Relaxed crystal structures

La3ScAs4 (P63/mmc), relaxed in r2SCAN+rVV10:
{"group": "P6_3/mmc", "cell": {"a": 4.201, "c": 28.586}, "sites": [["La", "2c", "1/3", "2/3", 0.25], ["La", "4f", "1/3", "2/3", 0.1154], ["Sc", "2a", 0, 0, 0], ["As", "4e", 0, 0, 0.1822], ["As", "4f", "1/3", "2/3", 0.5513]]}

La3ScAs4 (R-3m), relaxed in r2SCAN+rVV10:
{"group": "R-3m", "cell": {"a": 4.249, "c": 41.462}, "sites": [["Sc", "3a", 0, 0, 0], ["La", "3b", 0, 0, 0.5], ["La", "6c", 0, 0, 0.2547], ["As", "6c", 0, 0, 0.1227], ["As", "6c", 0, 0, 0.3683]]}

La3ScAs4 (C2/m), relaxed in r2SCAN+rVV10:
{"group": "C2/m", "cell": {"a": 14.064, "b": 4.255, "c": 7.352, "beta": 99.8}, "sites": [["Sc", "2a", 0, 0, 0], ["La", "2d", 0.5, 0, 0.5], ["La", "4i", 0.2447, 0, 0.7526], ["As", "4i", 0.1224, 0, 0.3579], ["As", "4i", 0.614, 0, 0.8877]]}

La3ScAs4 (P-3m1), relaxed in r2SCAN+rVV10:
{"group": "P-3m1", "cell": {"a": 4.25, "c": 124.587}, "sites": [["Sc", "1a", 0, 0, 0], ["As", "2d", "1/3", "2/3", 0.0116], ["Sc", "2d", "1/3", "2/3", 0.9767], ["As", "2c", 0, 0, 0.0349], ["Sc", "2d", "1/3", "2/3", 0.0466], ["As", "2d", "1/3", "2/3", 0.9418], ["Sc", "2c", 0, 0, 0.0699], ["As", "2d", "1/3", "2/3", 0.0815], ["Sc", "2d", "1/3", "2/3", 0.9068], ["As", "2c", 0, 0, 0.1047], ["La", "2d", "1/3", "2/3", 0.1194], ["As", "2d", "1/3", "2/3", 0.8661], ["La", "2c", 0, 0, 0.1486], ["As", "2d", "1/3", "2/3", 0.1632], ["La", "2d", "1/3", "2/3", 0.8221], ["As", "2c", 0, 0, 0.1925], ["La", "2d", "1/3", "2/3", 0.2072], ["As", "2d", "1/3", "2/3", 0.7782], ["La", "2c", 0, 0, 0.2364], ["As", "2d", "1/3", "2/3", 0.2511], ["La", "2d", "1/3", "2/3", 0.7343], ["As", "2c", 0, 0, 0.2803], ["La", "2d", "1/3", "2/3", 0.295], ["As", "2d", "1/3", "2/3", 0.6904], ["La", "2c", 0, 0, 0.3243], ["As", "2d", "1/3", "2/3", 0.3389], ["La", "2d", "1/3", "2/3", 0.6464], ["As", "2c", 0, 0, 0.3682], ["La", "2d", "1/3", "2/3", 0.3828], ["As", "2d", "1/3", "2/3", 0.6025], ["La", "2c", 0, 0, 0.4121], ["As", "2d", "1/3", "2/3", 0.4268], ["La", "2d", "1/3", "2/3", 0.5586], ["As", "2c", 0, 0, 0.4561], ["La", "2d", "1/3", "2/3", 0.4707], ["As", "2d", "1/3", "2/3", 0.5146], ["La", "1b", 0, 0, 0.5]]}

La3ScAs4 (R-3m), relaxed in r2SCAN+rVV10:
{"group": "R-3m", "cell": {"a": 4.251, "c": 82.854}, "sites": [["La", "3a", 0, 0, 0], ["As", "6c", 0, 0, 0.0568], ["La", "6c", 0, 0, 0.1227], ["As", "6c", 0, 0, 0.1887], ["La", "6c", 0, 0, 0.2546], ["As", "6c", 0, 0, 0.3114], ["Sc", "6c", 0, 0, 0.3727], ["As", "6c", 0, 0, 0.434], ["La", "3b", 0, 0, 0.5]]}

La3ScAs4 (R3m), relaxed in r2SCAN+rVV10:
{"group": "R3m", "cell": {"a": 8.494, "c": 41.52}, "sites": [["Sc", "9b", 0.4983, 0.5017, 0], ["La", "3a", 0, 0, -0.0016], ["Sc", "3a", 0, 0, 0.2529], ["La", "9b", 0.4986, 0.5014, 0.2547], ["La", "3a", 0, 0, 0.503], ["La", "9b", 0.5008, 0.4992, 0.5015], ["La", "3a", 0, 0, 0.7486], ["La", "9b", 0.501, 0.499, 0.7469], ["As", "3a", 0, 0, 0.1237], ["As", "9b", 0.498, 0.502, 0.1249], ["As", "3a", 0, 0, 0.3692], ["As", "9b", 0.494, 0.506, 0.3704], ["As", "3a", 0, 0, 0.6321], ["As", "9b", 0.5148, 0.4852, 0.6282], ["As", "3a", 0, 0, 0.8782], ["As", "9b", 0.4941, 0.5059, 0.8795]]}
